Relaxed surfaces of ReBr3 (P21/m)

Miller indices refer to the conventional cell with roughly a = 8.6 Å, b = 10.9 Å, c = 8.1 Å, beta = 109.7°. A slab's termination, or an adsorbate's site, needn't be the most stable one. Unless it was free, the lattice is the bulk crystal's, which may come from another functional.

A (110) slab with CO added as an adsorbate (36 Br, 1 C, 1 O and 12 Re atoms), relaxed in r2SCAN+rVV10 with the first 24 atoms held:
50
Lattice="8.1686 0 0 -3.0055 13.4161 0 0 0 25.9691" pbc="T T F"
Br 4.175 8.486 5.694
Br 4.781 2.951 6.06
Br -1.347 6.237 6.145
Br 2.925 0.047 6.46
Br 0.234 9.276 6.775
Re 6.149 8.54 7.049
Br 7.153 0.818 7.398
Re 4.777 0.941 7.653
Br 5.498 10.913 7.782
Br 1.793 3.181 7.901
Br 3.835 5.787 8.104
Re 4.124 3.086 8.523
Re 6.164 6.674 8.575
Br 6.445 4.001 9.032
Br 1.844 12.244 9.09
Br 0.334 6.606 9.228
Re 5.52 8.869 9.325
Br 3.127 8.988 9.397
Br 1.829 0.456 9.898
Re 4.15 1.118 9.968
Br -0.828 9.837 10.53
Br 6.466 1.298 10.997
Br 3.521 3.378 10.992
Br 5.457 6.946 11.008
Br 1.853 7.684 12.444
Br 3.796 11.275 12.454
Br 0.856 13.357 12.471
Br -0.021 4.797 12.933
Re 6.179 0.115 13.494
Br 0.333 0.774 13.561
Br 4.195 5.642 14.007
Re 1.81 5.759 14.122
Br -1.151 8.022 14.252
Br 5.484 2.399 14.388
Br 0.885 10.645 14.435
Re 1.183 7.939 14.885
Re 3.204 11.555 14.926
Br 3.501 8.852 15.314
Br 5.539 11.453 15.535
Br 1.855 3.706 15.657
Re 5.564 0.28 15.812
Br 3.189 0.396 16.077
Br -1.17 5.394 16.436
Re 1.205 6.048 16.456
Br 7.42 1.172 17.005
Br 0.554 8.37 17.326
Br 2.565 11.677 17.396
Br 3.438 6.257 17.524
C 0.9 5.247 18.424
O 0.739 4.807 19.45

A (110) slab with CO added as an adsorbate (36 Br, 1 C, 1 O and 12 Re atoms), relaxed in r2SCAN+rVV10 with the first 24 atoms held:
50
Lattice="8.1686 0 0 -3.0055 13.4161 0 0 0 25.9691" pbc="T T F"
Br 4.175 8.486 5.694
Br 4.781 2.951 6.06
Br -1.347 6.237 6.145
Br 2.925 0.047 6.46
Br 0.234 9.276 6.775
Re 6.149 8.54 7.049
Br 7.153 0.818 7.398
Re 4.777 0.941 7.653
Br 5.498 10.913 7.782
Br 1.793 3.181 7.901
Br 3.835 5.787 8.104
Re 4.124 3.086 8.523
Re 6.164 6.674 8.575
Br 6.445 4.001 9.032
Br 1.844 12.244 9.09
Br 0.334 6.606 9.228
Re 5.52 8.869 9.325
Br 3.127 8.988 9.397
Br 1.829 0.456 9.898
Re 4.15 1.118 9.968
Br -0.828 9.837 10.53
Br 6.466 1.298 10.997
Br 3.521 3.378 10.992
Br 5.457 6.946 11.008
Br 1.868 7.712 12.482
Br 3.748 11.234 12.505
Br 0.86 13.351 12.474
Br 0 4.801 12.894
Re 6.165 0.09 13.521
Br 0.322 0.708 13.537
Br 4.197 5.652 14.062
Re 1.806 5.757 14.129
Br -1.189 8.01 14.251
Br 5.528 2.405 14.375
Br 0.858 10.625 14.482
Re 1.147 7.934 14.916
Re 3.162 11.562 14.97
Br 3.454 8.825 15.43
Br 1.832 3.684 15.635
Br 5.486 11.412 15.571
Br 3.08 0.266 15.813
Re 5.555 0.343 15.878
Re 1.162 6.04 16.407
Br -1.09 5.286 16.666
Br 7.676 1.055 16.878
Br 0.472 8.326 17.35
Br 2.521 11.729 17.439
C 4.924 1.651 17.482
Br 3.13 6.078 17.773
O 4.605 2.355 18.302

A (110) slab with CO added as an adsorbate (36 Br, 1 C, 1 O and 12 Re atoms), relaxed in r2SCAN+rVV10 with the first 24 atoms held:
50
Lattice="8.1686 0 0 -3.0055 13.4161 0 0 0 25.9691" pbc="T T F"
Br 4.175 8.486 5.694
Br 4.781 2.951 6.06
Br -1.347 6.237 6.145
Br 2.925 0.047 6.46
Br 0.234 9.276 6.775
Re 6.149 8.54 7.049
Br 7.153 0.818 7.398
Re 4.777 0.941 7.653
Br 5.498 10.913 7.782
Br 1.793 3.181 7.901
Br 3.835 5.787 8.104
Re 4.124 3.086 8.523
Re 6.164 6.674 8.575
Br 6.445 4.001 9.032
Br 1.844 12.244 9.09
Br 0.334 6.606 9.228
Re 5.52 8.869 9.325
Br 3.127 8.988 9.397
Br 1.829 0.456 9.898
Re 4.15 1.118 9.968
Br -0.828 9.837 10.53
Br 6.466 1.298 10.997
Br 3.521 3.378 10.992
Br 5.457 6.946 11.008
Br 1.854 7.75 12.452
Br 3.795 11.293 12.493
Br 0.851 13.379 12.472
Br -0.046 4.863 12.897
Re 6.17 0.141 13.508
Br 0.323 0.796 13.586
Br 4.158 5.685 14.069
Re 1.766 5.819 14.124
Br -1.205 8.097 14.208
Br 5.476 2.435 14.382
Br 0.858 10.687 14.436
Re 1.127 8.014 14.879
Re 3.18 11.591 14.957
Br 3.457 8.889 15.377
Br 5.506 11.494 15.593
Br 1.761 3.769 15.657
Re 5.534 0.323 15.821
Br 3.157 0.453 16.062
Re 1.118 6.141 16.396
Br -1.145 5.427 16.635
Br 7.385 1.211 17.022
Br 0.452 8.445 17.305
Br 2.51 11.73 17.416
Br 3.063 6.16 17.796
O 1.586 2.425 22.574
C 1.037 1.729 23.267

A (110) slab with CO added as an adsorbate (36 Br, 1 C, 1 O and 12 Re atoms), relaxed in r2SCAN+rVV10 with the first 24 atoms held:
50
Lattice="8.1686 0 0 -3.0055 13.4161 0 0 0 25.9691" pbc="T T F"
Br 4.175 8.486 5.694
Br 4.781 2.951 6.06
Br -1.347 6.237 6.145
Br 2.925 0.047 6.46
Br 0.234 9.276 6.775
Re 6.149 8.54 7.049
Br 7.153 0.818 7.398
Re 4.777 0.941 7.653
Br 5.498 10.913 7.782
Br 1.793 3.181 7.901
Br 3.835 5.787 8.104
Re 4.124 3.086 8.523
Re 6.164 6.674 8.575
Br 6.445 4.001 9.032
Br 1.844 12.244 9.09
Br 0.334 6.606 9.228
Re 5.52 8.869 9.325
Br 3.127 8.988 9.397
Br 1.829 0.456 9.898
Re 4.15 1.118 9.968
Br -0.828 9.837 10.53
Br 6.466 1.298 10.997
Br 3.521 3.378 10.992
Br 5.457 6.946 11.008
Br 1.939 7.68 12.471
Br 3.798 11.277 12.454
Br 0.856 13.359 12.47
Br 0.046 4.824 12.901
Re 6.182 0.119 13.491
Br 0.338 0.777 13.556
Br 4.228 5.633 14.034
Re 1.839 5.732 14.153
Br -1.103 7.983 14.194
Br 5.495 2.405 14.376
Br 0.889 10.645 14.444
Re 1.189 7.924 14.898
Re 3.206 11.566 14.929
Br 3.513 8.864 15.319
Br 5.542 11.46 15.537
Br 1.814 3.679 15.652
Re 5.569 0.29 15.812
Br 3.197 0.408 16.079
Br 6.945 5.337 16.408
Re 1.125 6.015 16.477
Br 7.412 1.189 17.005
C 2.989 6.337 17.102
Br 0.452 8.356 17.295
Br 2.569 11.689 17.396
O 4.04 6.509 17.497
Br 1.244 5.183 18.902

A (110) slab (36 Br and 12 Re atoms), relaxed in r2SCAN+rVV10 with the first 24 atoms held:
48
Lattice="8.1686 0 0 -3.0055 13.4161 0 0 0 25.9691" pbc="T T F"
Br 4.175 8.486 5.694
Br 4.781 2.951 6.06
Br -1.347 6.237 6.145
Br 2.925 0.047 6.46
Br 0.234 9.276 6.775
Re 6.149 8.54 7.049
Br 7.153 0.818 7.398
Re 4.777 0.941 7.653
Br 5.498 10.913 7.782
Br 1.793 3.181 7.901
Br 3.835 5.787 8.104
Re 4.124 3.086 8.523
Re 6.164 6.674 8.575
Br 6.445 4.001 9.032
Br 1.844 12.244 9.09
Br 0.334 6.606 9.228
Re 5.52 8.869 9.325
Br 3.127 8.988 9.397
Br 1.829 0.456 9.898
Re 4.15 1.118 9.968
Br -0.828 9.837 10.53
Br 6.466 1.298 10.997
Br 3.521 3.378 10.992
Br 5.457 6.946 11.008
Br 1.871 7.707 12.445
Br 3.806 11.277 12.464
Br 0.856 13.358 12.469
Br -0.008 4.812 12.914
Re 6.18 0.12 13.495
Br 0.332 0.781 13.567
Br 4.199 5.661 14.053
Re 1.808 5.781 14.124
Br -1.177 8.041 14.223
Br 5.48 2.407 14.382
Br 0.882 10.648 14.421
Re 1.162 7.975 14.877
Re 3.202 11.562 14.934
Br 3.491 8.861 15.351
Br 5.533 11.466 15.553
Br 1.828 3.736 15.666
Re 5.554 0.289 15.811
Br 3.179 0.411 16.07
Re 1.176 6.108 16.4
Br -1.077 5.37 16.674
Br 7.406 1.181 17.004
Br 0.502 8.411 17.307
Br 2.547 11.69 17.398
Br 3.148 6.162 17.757

A (110) slab (36 Br and 12 Re atoms), relaxed in HSE06+D4 with the first 24 atoms held:
48
Lattice="8.1686 0 0 -3.0055 13.4161 0 0 0 25.9691" pbc="T T F"
Br 4.175 8.486 5.694
Br 4.781 2.951 6.06
Br -1.347 6.237 6.145
Br 2.925 0.047 6.46
Br 0.234 9.276 6.775
Re 6.149 8.54 7.049
Br 7.153 0.818 7.398
Re 4.777 0.941 7.653
Br 5.498 10.913 7.782
Br 1.793 3.181 7.901
Br 3.835 5.787 8.104
Re 4.124 3.086 8.523
Re 6.164 6.674 8.575
Br 6.445 4.001 9.032
Br 1.844 12.244 9.09
Br 0.334 6.606 9.228
Re 5.52 8.869 9.325
Br 3.127 8.988 9.397
Br 1.829 0.456 9.898
Re 4.15 1.118 9.968
Br -0.828 9.837 10.53
Br 6.466 1.298 10.997
Br 3.521 3.378 10.992
Br 5.457 6.946 11.008
Br 1.868 7.731 12.421
Br 3.8 11.311 12.442
Br 0.862 13.379 12.435
Br -0.006 4.856 12.89
Re 6.171 0.136 13.461
Br 0.313 0.791 13.547
Br 4.168 5.692 14.031
Re 1.791 5.832 14.097
Br -1.172 8.092 14.172
Br 5.484 2.41 14.342
Br 0.88 10.672 14.359
Re 1.154 8.019 14.831
Re 3.179 11.591 14.888
Br 3.466 8.908 15.302
Br 5.495 11.49 15.522
Br 1.792 3.809 15.644
Re 5.537 0.306 15.76
Br 3.172 0.44 16.007
Re 1.153 6.172 16.355
Br -1.094 5.445 16.621
Br 7.377 1.187 16.959
Br 0.484 8.465 17.24
Br 2.511 11.72 17.334
Br 3.117 6.23 17.709

A (110) slab with CO added as an adsorbate (36 Br, 1 C, 1 O and 12 Re atoms), relaxed in HSE06+D4 with the first 24 atoms held:
50
Lattice="8.1686 0 0 -3.0055 13.4161 0 0 0 25.9691" pbc="T T F"
Br 4.175 8.486 5.694
Br 4.781 2.951 6.06
Br -1.347 6.237 6.145
Br 2.925 0.047 6.46
Br 0.234 9.276 6.775
Re 6.149 8.54 7.049
Br 7.153 0.818 7.398
Re 4.777 0.941 7.653
Br 5.498 10.913 7.782
Br 1.793 3.181 7.901
Br 3.835 5.787 8.104
Re 4.124 3.086 8.523
Re 6.164 6.674 8.575
Br 6.445 4.001 9.032
Br 1.844 12.244 9.09
Br 0.334 6.606 9.228
Re 5.52 8.869 9.325
Br 3.127 8.988 9.397
Br 1.829 0.456 9.898
Re 4.15 1.118 9.968
Br -0.828 9.837 10.53
Br 6.466 1.298 10.997
Br 3.521 3.378 10.992
Br 5.457 6.946 11.008
Br 1.862 7.704 12.412
Br 3.793 11.303 12.426
Br 0.863 13.376 12.437
Br -0.009 4.838 12.893
Re 6.176 0.125 13.457
Br 0.321 0.772 13.533
Br 4.174 5.664 13.979
Re 1.803 5.801 14.083
Br -1.137 8.065 14.187
Br 5.499 2.396 14.35
Br 0.89 10.663 14.373
Re 1.182 7.975 14.83
Re 3.188 11.576 14.877
Br 3.484 8.89 15.26
Br 5.51 11.466 15.494
Br 1.827 3.771 15.621
Re 5.558 0.289 15.761
Br 3.193 0.419 16.017
Br -1.173 5.455 16.371
Re 1.189 6.106 16.394
Br 7.407 1.167 16.954
Br 0.539 8.412 17.251
Br 2.541 11.699 17.329
Br 3.402 6.311 17.474
C 0.867 5.309 18.374
O 0.697 4.878 19.394

A (110) slab with CO added as an adsorbate (36 Br, 1 C, 1 O and 12 Re atoms), relaxed in HSE06+D4 with the first 24 atoms held:
50
Lattice="8.1686 0 0 -3.0055 13.4161 0 0 0 25.9691" pbc="T T F"
Br 4.175 8.486 5.694
Br 4.781 2.951 6.06
Br -1.347 6.237 6.145
Br 2.925 0.047 6.46
Br 0.234 9.276 6.775
Re 6.149 8.54 7.049
Br 7.153 0.818 7.398
Re 4.777 0.941 7.653
Br 5.498 10.913 7.782
Br 1.793 3.181 7.901
Br 3.835 5.787 8.104
Re 4.124 3.086 8.523
Re 6.164 6.674 8.575
Br 6.445 4.001 9.032
Br 1.844 12.244 9.09
Br 0.334 6.606 9.228
Re 5.52 8.869 9.325
Br 3.127 8.988 9.397
Br 1.829 0.456 9.898
Re 4.15 1.118 9.968
Br -0.828 9.837 10.53
Br 6.466 1.298 10.997
Br 3.521 3.378 10.992
Br 5.457 6.946 11.008
Br 1.874 7.725 12.446
Br 0.869 13.374 12.441
Br 3.755 11.276 12.471
Br 0.009 4.843 12.873
Re 6.166 0.11 13.483
Br 0.312 0.726 13.51
Br 4.178 5.683 14.044
Re 1.799 5.806 14.1
Br -1.17 8.064 14.191
Br 5.535 2.409 14.337
Br 0.874 10.65 14.41
Re 1.154 7.982 14.859
Re 3.158 11.59 14.917
Br 3.448 8.872 15.36
Br 5.466 11.441 15.526
Br 1.802 3.764 15.62
Br 3.094 0.289 15.758
Re 5.554 0.354 15.82
Re 1.152 6.116 16.36
Br -1.096 5.381 16.618
Br 7.657 1.065 16.825
Br 0.475 8.398 17.272
C 4.919 1.673 17.426
Br 2.507 11.754 17.367
Br 3.111 6.158 17.724
O 4.596 2.379 18.234
